Relaxed surfaces of ZrI2 (P63/mmc)

Miller indices refer to the conventional cell with roughly a = 3.7 Å, c = 14.5 Å. A slab's termination, or an adsorbate's site, needn't be the most stable one. Unless it was free, the lattice is the bulk crystal's, which may come from another functional.

A (0001) slab (4 I and 2 Zr atoms), relaxed in r2SCAN+rVV10:
6
Lattice="3.7982 0 0 -1.8991 3.2893 0 0 0 26.2901" pbc="T T F"
I 0 2.193 7.5
Zr 1.899 1.096 9.443
I 0 2.193 11.387
I 1.899 1.096 14.903
Zr 0 2.193 16.847
I 1.899 1.096 18.79
